Relaxed surfaces of Hf3Al2N6 (R-3m)

Miller indices refer to the conventional cell with roughly a = 3.2 Å, c = 41.9 Å. A slab's termination, or an adsorbate's site, needn't be the most stable one. Unless it was free, the lattice is the bulk crystal's, which may come from another functional.

A (0001) slab (2 Al, 3 Hf and 6 N atoms), relaxed in r2SCAN+rVV10 with the first 4 atoms held:
11
Lattice="3.3484 0 0 -1.6742 2.8998 0 0 0 25.7191" pbc="T T F"
Hf 0 0 10.853
N 1.674 0.967 11.993
Hf 0 1.933 13.664
N 0 0 14.205
N 0 0 7.397
Hf 1.674 0.967 8.055
N 0 1.933 9.713
N 0 1.933 16.134
Al 0 0 16.183
Al 0 1.933 18.141
N 0 0 18.24
